Relaxed point defects in MgSnPAs (Cc)

Each is one defect in a periodic cell, named by the atoms that it adds and removes. Nearby atoms may have rearranged, and its site needn't be the most stable one. Unless it was free, the lattice is the bulk crystal's, which may come from another functional.

One P vacancy (As12Mg12P11Sn12, charge +3), relaxed in r2SCAN:
47
Lattice="-4.2252 8.4811 -5.8368 -8.4951 4.2406 5.8695 8.4802 8.4811 -0.0218" pbc="T T T"
P -1.061 11.591 -4.382
Sn -0.976 9.552 -2.914
Mg -1.087 13.632 -2.932
Mg -5.339 9.869 -2.676
Sn 3.29 13.343 -2.592
As -3.136 9.5 -1.47
P 1.083 9.552 -1.461
As 5.313 9.669 -1.543
P -3.163 13.802 -1.491
P -3.085 5.348 -1.449
As 1.089 5.316 -1.446
P -7.469 9.553 -1.444
As -7.398 13.807 -1.426
As 1.06 13.758 -1.424
As -3.207 18.006 -1.444
Sn 4.876 7.48 -0.363
Mg -11.293 11.734 -0.187
Sn 1.12 3.16 -0.004
Mg -7.433 7.488 0.01
Mg 0.983 7.48 0.001
Sn -7.364 11.64 0.017
Sn 1.067 11.573 0.04
Mg -3.22 11.72 -0.049
Sn -3.058 15.835 -0.016
Mg -7.537 15.991 0.009
Mg -3.245 3.276 0.081
Sn -3.148 7.405 0.06
As -1.049 3.238 1.428
P -5.282 11.617 1.426
P -1.025 15.835 1.44
As -5.286 15.906 1.378
As -5.307 7.377 1.482
P -1.073 7.419 1.473
As 3.188 7.4 1.525
As -1.1 11.61 1.456
P 3.14 11.667 1.463
As -9.464 11.605 1.56
Sn -1.026 5.375 2.934
Mg -9.518 9.392 2.932
Mg -1.135 9.479 2.927
Sn -5.316 9.561 2.878
Sn 3.184 9.624 2.911
Mg -5.418 13.699 2.856
Sn -0.998 13.767 2.868
Mg -5.355 5.247 2.978
P -7.472 5.345 4.41
P -3.238 9.578 4.361

One P vacancy (As12Mg12P11Sn12, charge -3), relaxed in r2SCAN:
47
Lattice="-4.2252 8.4811 -5.8368 -8.4951 4.2406 5.8695 8.4802 8.4811 -0.0218" pbc="T T T"
P -1.085 11.632 -4.404
Mg -5.166 9.023 -3.098
Mg 3.09 9.597 -3.001
Mg -1.046 13.77 -2.964
Sn 3.388 14.265 -2.962
Mg -1.193 5.298 -2.914
Sn -1.126 9.55 -2.925
Sn -5.234 13.73 -2.889
Sn -0.996 18.001 -2.948
P -7.306 9.465 -1.634
As 5.256 9.575 -1.562
As 1.029 5.31 -1.496
P 1.007 9.548 -1.512
As 1.141 13.75 -1.529
As -3.237 9.545 -1.365
As -7.396 13.694 -1.377
P -3.124 13.817 -1.444
As -3.162 18.1 -1.398
P -3.146 5.268 -1.302
Mg 1.023 15.922 -0.101
Sn 1.066 3.12 -0.038
Sn 5.737 7.449 -0.019
Mg 1.077 7.479 -0.014
Sn 1.089 11.638 -0.032
Sn -3.177 15.903 0.009
Mg -7.442 15.953 0.026
Mg -3.176 3.151 0.064
Sn -3.072 7.359 0.081
Sn -7.43 11.461 0.063
Mg -3.217 11.75 0.056
Mg -3.708 20.316 0.156
As 3.335 7.423 1.329
P 3.168 11.6 1.445
As -9.875 11.682 1.423
P -1.051 15.947 1.411
As -5.301 7.398 1.474
P -0.986 7.387 1.516
As -1.053 11.643 1.497
P -5.285 11.687 1.494
As -5.279 16.123 1.529
As -1.002 2.956 1.556
Sn -5.253 9.594 2.935
Sn -1.07 13.883 2.874
Mg -5.339 5.201 2.953
Mg -1.135 9.456 2.993
P -7.486 5.289 4.363
P -3.236 9.557 4.413

One P vacancy (As12Mg12P11Sn12, charge +1), loosely relaxed in r2SCAN:
47
Lattice="-4.2252 8.4811 -5.8368 -8.4951 4.2406 5.8695 8.4802 8.4811 -0.0218" pbc="T T T"
P -1.056 11.634 -4.378
Sn 3.141 14.015 -3.104
Mg 3.137 9.444 -2.886
Sn -0.997 9.577 -2.927
Mg -1.133 13.712 -2.891
Mg -5.378 9.687 -2.844
P -3.255 5.392 -1.561
As 1.082 5.303 -1.454
P -7.452 9.523 -1.45
As -3.186 9.519 -1.502
P 1.052 9.556 -1.455
P -3.221 13.788 -1.462
As 1.055 13.824 -1.492
As -3.208 17.983 -1.465
As 5.351 9.478 -1.405
As -7.421 13.766 -1.424
Mg -11.424 11.695 -0.13
Mg 5.161 11.769 -0.129
Sn 1.113 3.146 -0.003
Sn -3.149 7.371 -0.012
Mg -7.456 7.458 0.046
Mg 1.023 7.475 -0.006
Sn -7.339 11.602 0.019
Mg -3.231 11.706 -0.017
Sn 1.11 11.651 -0.043
Sn -3.144 15.835 0.025
Sn 5.432 7.309 0.095
Mg -7.419 15.912 0.073
As -1.117 3.207 1.364
P -1.072 7.379 1.435
As -1.051 11.632 1.433
P 3.159 11.655 1.437
As -5.277 7.419 1.504
As 3.214 7.402 1.47
As -9.476 11.616 1.538
P -5.279 11.627 1.491
P -1.065 15.849 1.467
As -5.252 15.919 1.559
Mg -5.363 5.234 2.947
Sn -1.057 5.33 2.921
Mg -1.147 9.455 2.901
Sn 3.194 9.585 2.895
Sn -1.046 13.778 2.911
Mg -9.602 9.425 2.973
Sn -5.239 9.578 2.974
P -7.461 5.32 4.407
P -3.162 9.519 4.452

One P vacancy (As12Mg12P11Sn12, charge -1), loosely relaxed in r2SCAN:
47
Lattice="-4.2252 8.4811 -5.8368 -8.4951 4.2406 5.8695 8.4802 8.4811 -0.0218" pbc="T T T"
P -1.064 11.632 -4.387
Mg -1.133 5.216 -2.882
Mg -5.333 9.169 -2.9
Sn -1.029 9.556 -2.921
Sn -5.256 13.705 -2.876
Mg -1.064 13.775 -2.948
Sn 3.373 14.261 -2.896
As 5.218 9.573 -1.603
As 1.06 5.295 -1.455
P -7.441 9.521 -1.486
P 1.042 9.535 -1.466
As 1.123 13.778 -1.517
As -3.187 17.999 -1.467
As -3.189 9.464 -1.433
As -7.423 13.801 -1.405
P -3.166 13.783 -1.447
P -3.132 5.252 -1.329
Sn 5.765 7.494 -0.074
Sn 1.077 3.119 0.006
Mg 1.13 7.456 0.026
Sn -7.45 11.589 -0.006
Sn 1.099 11.645 -0.036
Mg 5.252 11.627 0.003
Mg -3.269 11.695 0.014
Sn -3.197 15.867 0.032
Mg 1.008 15.913 -0.034
Mg -7.437 16.055 0.031
Mg -3.421 20.179 -0.031
Sn -3.059 7.311 0.073
As 3.41 7.426 1.355
P -1.072 15.901 1.422
As -1.054 2.982 1.531
P -0.979 7.308 1.509
As -5.285 7.431 1.477
As -9.665 11.628 1.468
As -1.06 11.631 1.455
P 3.153 11.64 1.46
P -5.392 11.679 1.461
As -5.299 16.175 1.54
Mg -5.44 13.866 2.836
Mg -5.383 5.243 2.95
Mg -1.136 9.431 2.919
Sn 3.2 9.537 2.866
Sn -5.263 9.607 2.945
Sn -1.097 13.843 2.879
P -7.509 5.299 4.395
P -3.198 9.616 4.367

One As vacancy (As11Mg12P12Sn12, charge +3), relaxed in r2SCAN:
47
Lattice="-4.2252 8.4811 -5.8368 -8.4951 4.2406 5.8695 8.4802 8.4811 -0.0218" pbc="T T T"
P 3.222 15.788 -4.445
P -1.062 11.621 -4.323
Sn -0.979 9.493 -2.917
Mg 3.168 9.459 -2.854
Mg -1.109 13.773 -2.936
Sn 3.223 13.769 -2.928
Mg -5.351 9.104 -2.737
Sn -5.342 14.269 -2.613
As 1.092 5.322 -1.497
P -3.162 5.357 -1.451
P -7.426 9.621 -1.488
As -3.159 9.593 -1.488
P -3.206 13.837 -1.47
As 1.057 13.788 -1.48
As -3.178 18.018 -1.473
As 5.376 9.543 -1.422
P 1.056 9.557 -1.449
As -7.507 13.78 -1.411
Sn 1.555 3.094 -0.337
Mg 4.889 11.735 -0.207
Mg 0.993 15.991 -0.068
Sn -3.209 7.425 -0.005
Sn 5.361 7.356 -0.017
Mg 1.077 7.49 0.009
Sn 1.042 11.636 -0.021
Mg -3.254 11.75 -0.013
Sn -3.133 15.909 0.041
Sn -7.334 11.61 0.063
Mg -11.647 11.653 0.053
Mg -7.431 16.025 0.081
P -1.081 7.412 1.39
As 3.218 7.419 1.442
As -1.101 11.667 1.44
P -1.046 15.882 1.438
As -5.343 7.44 1.46
As -9.499 11.602 1.494
P 3.085 11.633 1.476
P -5.277 11.679 1.485
As -5.273 15.838 1.518
Mg -5.403 5.251 2.867
Mg -9.6 9.434 2.946
Mg -1.111 9.526 2.91
Sn -5.214 9.602 2.892
Sn 3.196 9.56 2.907
Sn -1.049 13.828 2.875
P -7.477 5.245 4.406
P -3.186 9.55 4.38

One As vacancy (As11Mg12P12Sn12, charge -3), loosely relaxed in r2SCAN:
47
Lattice="-4.2252 8.4811 -5.8368 -8.4951 4.2406 5.8695 8.4802 8.4811 -0.0218" pbc="T T T"
P -1.194 11.614 -4.412
P 3.18 16.094 -4.359
Mg -5.439 9.887 -3.191
Sn 3.383 13.817 -2.961
Sn -1.018 9.599 -2.931
Mg -1.083 13.679 -2.923
Sn -0.988 18.077 -2.894
Mg -1.054 5.225 -2.835
As -3.249 9.573 -1.561
P 1.058 9.51 -1.475
P -7.366 9.61 -1.451
As 5.315 9.64 -1.513
P -3.21 13.829 -1.541
As 1.159 13.78 -1.508
As -7.416 13.841 -1.409
As -3.175 18.053 -1.434
P -3.08 5.222 -1.268
As 1.077 5.212 -1.35
Mg -3.223 11.759 -0.076
Sn -3.123 7.418 -0.001
Mg 0.955 7.436 0.029
Mg -7.438 7.486 -0.001
Sn 5.365 7.485 -0.012
Sn 1.166 11.613 -0.021
Sn -7.421 11.68 0.029
Mg -11.744 11.797 -0.003
Sn -3.161 15.828 -0.024
Mg -7.58 16.003 0.035
Sn 0.683 2.976 0.16
Mg -2.831 3.118 0.293
P -5.303 11.643 1.44
As -1.062 11.612 1.414
P 3.315 11.598 1.396
As -5.351 15.855 1.431
As -5.276 7.425 1.485
P -1.112 7.357 1.521
As 3.193 7.429 1.47
As -9.579 11.628 1.517
P -1.066 15.891 1.452
Sn -1.111 4.996 2.762
Mg -5.291 5.202 2.901
Mg -1.128 9.45 2.935
Mg -5.36 13.713 2.897
Sn -1.001 13.783 2.878
Sn -5.319 9.596 2.975
P -7.394 5.309 4.284
P -3.203 9.62 4.416

One As vacancy (As11Mg12P12Sn12, charge +1), relaxed in r2SCAN:
47
Lattice="-4.2252 8.4811 -5.8368 -8.4951 4.2406 5.8695 8.4802 8.4811 -0.0218" pbc="T T T"
P -1.052 11.617 -4.446
P 3.209 15.794 -4.44
Sn -0.981 9.58 -2.951
Mg -1.016 13.684 -2.958
Mg 3.165 9.469 -2.899
Sn 3.254 13.742 -2.945
Mg -5.324 9.169 -2.763
As -7.28 13.732 -1.586
P -3.136 5.332 -1.457
As 1.035 5.355 -1.452
P -7.415 9.596 -1.479
As -3.142 9.592 -1.464
P 1.068 9.629 -1.473
P -3.129 13.763 -1.545
As 1.111 13.817 -1.466
As -3.167 18.024 -1.458
As 5.337 9.577 -1.397
Mg 1.007 7.549 -0.053
Mg 4.981 11.766 -0.08
Mg -7.45 15.943 -0.071
Sn -3.164 7.404 0.006
Sn 5.328 7.364 -0.009
Mg -7.477 7.515 0.003
Mg -11.678 11.745 0.003
Sn -7.335 11.66 0
Sn 1.069 11.672 0.013
Mg -3.215 11.762 0.023
Sn -3.156 15.832 -0.048
Sn 0.93 3.313 0.205
P -1.068 7.374 1.416
As 3.171 7.409 1.44
As -5.304 15.833 1.44
P -1.092 15.86 1.423
As -5.324 7.415 1.487
P -5.296 11.637 1.492
As -9.506 11.655 1.457
As -1.062 11.664 1.515
P 3.097 11.702 1.556
Sn -0.882 5.196 2.707
Mg -1.105 9.445 2.926
Mg -9.571 9.467 2.9
Sn 3.204 9.56 2.908
Sn -5.286 9.569 2.957
Sn -1.021 13.85 2.961
Mg -5.406 5.319 3.068
P -3.195 9.57 4.366
P -7.529 5.452 4.55

One As vacancy (As11Mg12P12Sn12, charge -1), relaxed in r2SCAN:
47
Lattice="-4.2252 8.4811 -5.8368 -8.4951 4.2406 5.8695 8.4802 8.4811 -0.0218" pbc="T T T"
P -1.215 11.635 -4.421
P 3.225 15.904 -4.42
Mg -5.286 9.515 -2.961
Sn -0.972 9.62 -2.953
Mg 3.191 9.513 -2.902
Mg -1.182 13.675 -2.922
Sn 3.27 13.824 -2.917
As -3.146 9.603 -1.49
P 1.086 9.551 -1.457
P -7.36 9.66 -1.498
P -3.304 13.79 -1.532
As 1.065 13.81 -1.498
As -3.154 18.016 -1.468
P -3.132 5.358 -1.417
As 5.416 9.617 -1.431
As -7.413 13.9 -1.361
As 1.054 5.19 -1.345
Mg 0.948 7.44 0.006
Sn 5.351 7.404 -0.018
Mg -7.466 7.54 -0.025
Sn -3.13 7.451 0.024
Sn 1.161 11.646 -0.026
Mg -11.664 11.737 -0.034
Sn -7.38 11.722 0.033
Mg -3.23 11.773 -0.013
Sn -3.163 15.817 -0.041
Sn 0.711 2.942 0.14
Mg -3.061 3.298 0.073
Mg -7.578 16.043 0.083
As -1.026 11.62 1.419
P 3.273 11.645 1.422
P -1.08 15.879 1.43
P -1.11 7.325 1.505
As -5.315 7.437 1.463
As 3.184 7.409 1.452
As -9.535 11.642 1.513
P -5.298 11.65 1.501
As -5.318 15.921 1.469
Sn -1.193 5.002 2.764
Mg -5.274 5.252 2.935
Mg -1.107 9.43 2.904
Sn 3.239 9.584 2.898
Sn -0.943 13.785 2.88
Mg -9.532 9.467 2.974
Sn -5.329 9.576 2.988
P -7.361 5.284 4.3
P -3.194 9.592 4.379

One Mg vacancy (As12Mg11P12Sn12, charge -2), relaxed in r2SCAN:
47
Lattice="-4.2252 8.4811 -5.8368 -8.4951 4.2406 5.8695 8.4802 8.4811 -0.0218" pbc="T T T"
P -1.078 11.646 -4.4
P 3.193 15.863 -4.407
Mg -1.131 13.814 -3.033
Mg 3.063 9.439 -2.852
Mg -5.337 9.46 -2.903
Sn -0.947 9.609 -2.884
Sn 3.238 13.811 -2.92
Mg -0.994 5.273 -2.806
As -3.162 9.53 -1.454
As 5.308 9.517 -1.458
P -7.438 9.56 -1.458
P -3.18 13.811 -1.468
As 1.039 13.802 -1.497
As -3.159 18.022 -1.478
P -3.173 5.328 -1.439
As -7.411 13.776 -1.427
As 1.134 5.516 -1.255
P 1.018 9.424 -1.349
Sn 1.091 3.209 -0.055
Sn 1.099 11.578 -0.081
Mg -3.227 3.235 0.024
Sn 5.29 7.34 0.023
Mg -7.467 7.481 0.015
Sn -7.383 11.611 0.04
Mg -11.691 11.71 0.025
Mg -3.234 11.721 0.002
Sn -3.126 15.875 0.017
Mg -7.473 15.978 0.018
Sn -3.072 7.387 0.069
As 2.978 7.443 1.223
P -0.91 7.356 1.333
P 3.145 11.629 1.441
As -1.044 3.168 1.489
As -5.297 7.403 1.472
P -5.307 11.616 1.498
As -1.044 11.648 1.451
As -9.542 11.657 1.522
As -5.293 15.864 1.503
P -1.055 15.91 1.503
Mg -1.088 9.394 2.843
Sn 3.22 9.483 2.833
Mg -5.36 5.223 2.933
Sn -1.039 5.398 2.891
Sn -1.031 13.805 2.929
Sn -5.325 9.539 2.995
P -3.162 9.552 4.348
P -7.44 5.321 4.409

One Mg vacancy (As12Mg11P12Sn12, charge -1, atomic moments summing to 0.5 μB), relaxed in r2SCAN:
47
Lattice="-4.2252 8.4811 -5.8368 -8.4951 4.2406 5.8695 8.4802 8.4811 -0.0218" pbc="T T T"
P -1.051 11.604 -4.379
P 3.181 15.87 -4.412
Mg -1.151 13.709 -2.965
Mg 3.049 9.44 -2.881
Mg -5.345 9.466 -2.911
Sn -0.95 9.566 -2.864
Sn 3.244 13.815 -2.93
Mg -1.012 5.299 -2.769
P -7.473 9.539 -1.51
As 5.296 9.53 -1.486
As 1.052 13.828 -1.501
As -3.178 18.032 -1.48
P -3.181 5.341 -1.419
As -3.168 9.531 -1.449
As -7.417 13.772 -1.434
P -3.198 13.823 -1.441
P 1.036 9.42 -1.335
As 1.191 5.573 -1.184
Sn 5.334 7.335 -0.058
Sn 1.078 11.59 -0.098
Mg -3.22 3.236 0.021
Sn 1.107 3.218 -0.012
Mg -7.479 7.499 0.013
Sn -7.407 11.594 0.01
Mg -11.7 11.738 0.019
Mg -3.245 11.728 0.009
Sn -3.11 15.895 0.034
Mg -7.463 15.965 0.019
Sn -3.076 7.401 0.084
P -0.89 7.349 1.316
As 3.066 7.326 1.268
P 3.133 11.638 1.411
As -1.049 11.656 1.449
As -1.041 3.175 1.496
As -5.311 7.404 1.474
As -9.547 11.632 1.526
P -5.332 11.608 1.474
As -5.283 15.873 1.499
P -1.039 15.935 1.534
Mg -1.083 9.391 2.817
Sn 3.157 9.515 2.799
Mg -5.363 5.225 2.93
Sn -1.043 5.405 2.895
Sn -1.025 13.814 2.926
Sn -5.313 9.549 2.985
P -3.151 9.526 4.326
P -7.437 5.357 4.409

One Sn vacancy (As12Mg12P12Sn11, charge -4), relaxed in r2SCAN:
47
Lattice="-4.2252 8.4811 -5.8368 -8.4951 4.2406 5.8695 8.4802 8.4811 -0.0218" pbc="T T T"
P 3.024 15.831 -4.476
P -1.039 11.686 -4.396
Mg -1.09 13.923 -3.08
Mg -5.341 9.329 -2.966
Sn 3.331 13.923 -3
Sn -0.994 9.613 -2.915
Sn -5.236 13.811 -2.918
Mg 3.316 9.473 -2.771
As 1.093 13.767 -1.563
As 1.088 5.316 -1.503
P -7.467 9.595 -1.506
P 1.071 9.567 -1.45
P -3.145 13.818 -1.473
P -3.134 5.248 -1.395
As -3.17 9.557 -1.43
As -7.403 13.808 -1.424
As -3.226 18.087 -1.42
As 5.372 9.231 -1.206
Mg 5.215 11.551 -0.077
Mg 0.988 15.955 -0.119
Sn 1.098 3.161 -0.013
Sn -3.113 7.349 0.01
Sn -7.355 11.611 0.022
Mg -3.215 11.745 0.048
Sn 1.085 11.669 0.003
Sn -3.168 15.902 0.011
Mg -7.431 16.093 -0.048
Mg 1.146 7.475 0.086
Mg -3.365 20.257 0.1
As 3.46 7.514 1.222
As -5.345 7.383 1.392
P -1.053 15.898 1.41
As -1.067 3.135 1.485
P -1.036 7.417 1.468
P -5.306 11.632 1.521
P 3.149 11.639 1.479
As -9.551 11.685 1.47
As -1.055 11.693 1.522
As -5.298 15.867 1.531
Sn 3.11 9.449 2.832
Mg -5.372 5.249 2.928
Mg -9.596 9.48 2.933
Sn -5.134 9.5 2.977
Mg -1.263 9.488 3.022
Sn -1.202 13.887 3.033
P -7.465 5.344 4.385
P -3.254 9.723 4.489

One Sn vacancy (As12Mg12P12Sn11, charge -3, atomic moments summing to 0.5 μB), loosely relaxed in r2SCAN:
47
Lattice="-4.2252 8.4811 -5.8368 -8.4951 4.2406 5.8695 8.4802 8.4811 -0.0218" pbc="T T T"
P 3.04 15.807 -4.47
P -1.058 11.694 -4.379
Mg -1.088 13.925 -3.053
Mg -5.354 9.318 -2.968
Sn 3.339 13.93 -2.97
Sn -1.001 9.606 -2.918
Mg 3.259 9.47 -2.796
As 1.07 5.331 -1.482
P -7.458 9.607 -1.493
P -3.158 13.815 -1.481
As 1.105 13.797 -1.532
P -3.133 5.215 -1.367
As -3.177 9.536 -1.441
P 1.054 9.565 -1.445
As -7.406 13.859 -1.43
As -3.195 18.086 -1.408
As 5.327 9.123 -1.244
Mg 5.224 11.507 -0.05
Mg 0.993 15.981 -0.07
Sn 1.103 3.148 -0.022
Sn -3.116 7.344 0.009
Sn -7.378 11.646 0.008
Mg -3.216 11.736 0.013
Sn 1.108 11.671 -0.012
Sn -3.169 15.895 0.009
Mg -7.435 16.129 0.031
Mg 1.141 7.488 0.106
Mg -11.834 11.768 0.124
As 3.454 7.508 1.231
As -5.316 7.407 1.446
P -1.072 15.883 1.436
As -1.058 3.116 1.478
P -1.054 7.413 1.473
P 3.164 11.618 1.475
As -9.549 11.68 1.478
P -5.313 11.676 1.474
As -1.046 11.694 1.467
As -5.286 15.886 1.548
Sn 3.132 9.44 2.843
Mg -5.37 5.237 2.931
Sn -1.021 5.325 2.909
Mg -9.608 9.479 2.941
Sn -5.209 9.59 2.94
Mg -1.163 9.528 2.962
Sn -1.188 13.836 3.005
P -7.469 5.327 4.38
P -3.214 9.731 4.397

One interstitial P atom (As12Mg12P13Sn12, charge +1), loosely relaxed in r2SCAN:
49
Lattice="-4.2252 8.4811 -5.8368 -8.4951 4.2406 5.8695 8.4802 8.4811 -0.0218" pbc="T T T"
P -0.986 11.601 -4.404
P 3.195 15.891 -4.442
Sn -1.02 9.542 -2.952
Mg 3.087 9.563 -2.963
Mg -1.138 13.699 -2.976
Sn 3.133 13.816 -3.022
Mg -5.313 9.406 -2.873
Sn -5.295 13.806 -2.892
Sn -0.906 17.998 -2.948
Mg -1.092 5.173 -2.829
As 5.272 9.508 -1.531
As -3.158 9.608 -1.46
P 1.026 9.56 -1.497
P -3.189 13.834 -1.488
As 1.005 13.837 -1.507
As -3.106 18.064 -1.528
P -3.353 5.324 -1.368
As 1.076 5.334 -1.408
P -7.374 9.553 -1.421
As -7.443 13.755 -1.412
Sn 5.359 7.364 -0.05
Sn 0.942 11.646 -0.11
Sn 1.188 3.145 -0.009
Mg -7.457 7.48 0.049
Mg 1.015 7.526 0.012
Mg -3.282 11.795 0
Sn -3.103 15.904 -0.048
Mg -7.45 15.962 -0.028
Mg -3.214 20.192 -0.02
Mg -2.873 2.984 0.076
Sn -3.108 7.556 0.099
Sn -7.41 11.606 0.059
P -4.372 4.96 0.605
P 3.05 11.68 1.321
As 3.208 7.396 1.403
As -5.28 15.916 1.4
P -1.042 7.395 1.496
As -9.586 11.578 1.533
As -1.128 11.647 1.463
P -5.342 11.728 1.48
P -1.078 15.894 1.472
As -0.858 3.117 1.58
As -5.316 7.512 1.556
Mg -1.099 9.485 2.933
Sn -1.044 13.814 2.899
Mg -5.393 5.293 3.026
Sn -5.276 9.7 2.964
P -7.482 5.323 4.41
P -3.193 9.564 4.372

One interstitial P atom (As12Mg12P13Sn12, charge +3), loosely relaxed in r2SCAN:
49
Lattice="-4.2252 8.4811 -5.8368 -8.4951 4.2406 5.8695 8.4802 8.4811 -0.0218" pbc="T T T"
P 3.066 17.062 -5.111
P -1.144 11.577 -4.348
P -4.156 7.387 -3.717
Sn -0.956 9.467 -3.017
Mg -5.607 9.942 -2.903
Mg -1.068 13.684 -2.94
Sn -1.086 17.975 -2.905
Mg -1.092 5.15 -2.847
Sn 3.362 13.683 -2.708
As -3.371 8.915 -1.975
As 4.98 9.664 -1.708
As 1.087 5.222 -1.461
P 1.01 9.522 -1.47
As 1.089 13.771 -1.473
P -3.153 13.869 -1.495
As -3.23 17.934 -1.451
P -7.504 9.475 -1.436
P -3.077 5.076 -1.276
As -7.347 13.864 -1.278
Sn 5.119 7.527 -0.29
Sn -7.203 11.561 -0.051
Mg -3.215 11.809 -0.093
Mg 1.028 7.424 -0.023
Mg -11.178 11.489 -0.004
Sn 1.113 11.61 -0.032
Mg 1.012 15.896 0.017
Sn 0.962 3.188 0.149
Sn -3.156 7.177 0.061
Mg 5.206 11.515 0.113
Sn -3.1 15.839 0.068
Mg -7.563 16.084 0.104
As 3.216 7.371 1.449
P -1.077 7.582 1.404
P -5.177 11.537 1.397
As -1.082 11.625 1.369
As -5.32 16.028 1.415
As -5.323 7.357 1.502
As -9.195 11.515 1.531
P 3.105 11.561 1.52
P -1.032 15.844 1.51
As -1.156 3.539 1.567
Mg -5.604 13.727 2.676
Mg -4.963 5.173 2.805
Sn -5.249 9.526 2.936
Mg -1.165 9.565 2.928
Sn -1.285 13.754 2.876
Sn -1.032 5.639 3.001
P -3.203 9.579 4.394
P -8.243 5.077 5.061

One interstitial P atom (As12Mg12P13Sn12, charge -1), loosely relaxed in r2SCAN:
49
Lattice="-4.2252 8.4811 -5.8368 -8.4951 4.2406 5.8695 8.4802 8.4811 -0.0218" pbc="T T T"
P 2.953 16.721 -5.105
P -1.066 11.637 -4.404
P -4.359 7.155 -3.583
Mg -1.217 5.262 -2.941
Sn -1.049 9.564 -2.94
Mg -1.077 13.684 -2.924
Sn -5.19 13.847 -2.924
Sn -1.07 18.009 -2.906
Mg -5.273 9.393 -2.757
Sn 3.348 13.532 -2.689
As 5.164 9.652 -1.664
As 0.994 5.317 -1.5
P -7.456 9.531 -1.467
P 1.043 9.547 -1.507
As -7.363 13.79 -1.466
As 1.07 13.72 -1.432
P -3.142 13.828 -1.44
As -3.227 18.035 -1.438
As -3.083 9.621 -1.319
P -3.063 5.12 -1.196
Sn 5.077 7.465 -0.213
Mg -3.268 20.278 -0.111
Sn 1.082 3.157 -0.016
Sn -3.118 7.358 0.004
Mg 0.939 7.487 -0.034
Sn -7.388 11.614 -0.009
Sn 1.07 11.572 0.02
Sn -3.156 15.878 0.018
Mg 0.982 15.938 -0.028
Mg -7.528 15.98 -0.029
Mg -3.187 11.799 0.072
Mg -3.128 3.022 0.196
As -5.315 7.374 1.412
P -5.321 11.578 1.423
As -9.586 11.659 1.411
As -5.361 15.876 1.403
P -1.077 7.444 1.486
As 3.069 7.378 1.454
P 3.157 11.569 1.463
As -1.057 11.669 1.531
P -1.09 15.901 1.451
As -0.96 3.111 1.619
Mg -5.465 13.697 2.784
Mg -5.277 5.226 2.87
Sn -5.348 9.522 2.882
Sn -1.024 13.852 2.949
Mg -1.179 9.494 2.962
P -7.356 5.415 4.296
P -3.308 9.558 4.342

One interstitial P atom (As12Mg12P13Sn12, charge -3), loosely relaxed in r2SCAN:
49
Lattice="-4.2252 8.4811 -5.8368 -8.4951 4.2406 5.8695 8.4802 8.4811 -0.0218" pbc="T T T"
P -1.12 11.651 -4.402
P 3.385 16.06 -4.139
Mg -1.159 13.73 -2.985
Sn 3.294 13.827 -2.953
Sn -1.048 9.589 -2.939
Mg -5.269 9.588 -2.634
As 1.087 5.268 -1.608
As 1.059 13.808 -1.62
As -7.478 13.936 -1.571
As -3.294 18.056 -1.576
P -3.092 5.311 -1.529
P 1.075 9.59 -1.54
As 5.351 9.622 -1.468
P -7.512 9.685 -1.487
P -3.197 13.782 -1.444
As -3.062 9.629 -1.275
Mg 1.083 7.435 -0.162
Mg 0.919 16.022 -0.196
Sn 1.13 11.691 -0.111
Sn -3.221 15.907 -0.057
Mg -3.309 20.235 -0.066
Sn 1.016 3.205 -0.027
Mg -3.19 3.297 0.004
Sn -3.149 7.344 -0.015
Sn -7.359 11.793 -0.05
Mg -7.52 16.056 0.005
Sn 5.585 7.601 0.207
Mg -3.366 11.783 0.233
As -5.424 7.189 1.158
P -1.107 15.923 1.346
P -1 7.327 1.355
As 3.231 7.42 1.379
P 3.174 11.589 1.373
As -9.602 11.735 1.372
As -0.998 11.746 1.38
As -1.084 3.128 1.533
P -5.475 11.504 1.509
As -5.309 15.846 1.516
Mg -1.2 9.481 2.671
Mg -5.4 5.199 2.789
Mg -9.554 9.541 2.813
Sn -1.032 5.338 2.918
Sn 3.154 9.555 2.874
Mg -5.298 13.55 2.893
Sn -1.009 13.881 2.873
P -3.621 10.346 2.978
Sn -5.06 8.417 3.505
P -7.443 5.37 4.35
P -2.499 9.784 4.844

One interstitial P atom (As12Mg12P13Sn12, charge +2, atomic moments summing to 0.5 μB), loosely relaxed in r2SCAN:
49
Lattice="-4.2252 8.4811 -5.8368 -8.4951 4.2406 5.8695 8.4802 8.4811 -0.0218" pbc="T T T"
P -0.993 11.637 -4.408
P 3.199 15.868 -4.419
Sn -1.002 9.578 -2.961
Mg -1.19 13.734 -2.986
Sn 3.09 13.803 -2.989
Mg -5.329 9.409 -2.891
Sn -0.911 18.008 -2.906
Mg -1.103 5.191 -2.806
As 5.269 9.406 -1.597
P 1.045 9.567 -1.506
As -3.16 9.661 -1.507
P -3.219 13.853 -1.481
As 0.96 13.865 -1.516
As -3.122 18.088 -1.517
As 1.072 5.329 -1.398
P -7.375 9.572 -1.422
As -7.458 13.756 -1.401
P -3.417 5.341 -1.272
Sn 0.978 11.673 -0.159
Mg 5.647 11.357 -0.078
Sn 1.174 3.149 0.007
Sn 5.369 7.322 -0.045
Mg 1.009 7.538 0.004
Mg -11.691 11.717 0.027
Mg -3.249 11.808 0.004
Sn -3.116 15.92 -0.039
Mg -7.439 15.96 -0.006
Mg 0.964 15.982 0.015
Sn -3.088 7.638 0.058
Sn -7.42 11.605 0.071
P -4.099 4.925 0.813
P 3.108 11.702 1.282
As 3.204 7.448 1.396
As -1.064 11.641 1.435
As -5.273 15.903 1.436
P -1.052 7.398 1.485
As -5.314 7.481 1.468
P -5.329 11.65 1.456
P -1.1 15.912 1.494
As -0.897 3.122 1.559
As -9.587 11.598 1.556
Sn -1.092 5.327 2.943
Mg -1.094 9.489 2.919
Mg -5.416 13.737 2.874
Sn -1.039 13.799 2.869
Sn -5.286 9.642 2.981
Mg -5.45 5.311 3.071
P -7.521 5.325 4.431
P -3.185 9.528 4.363
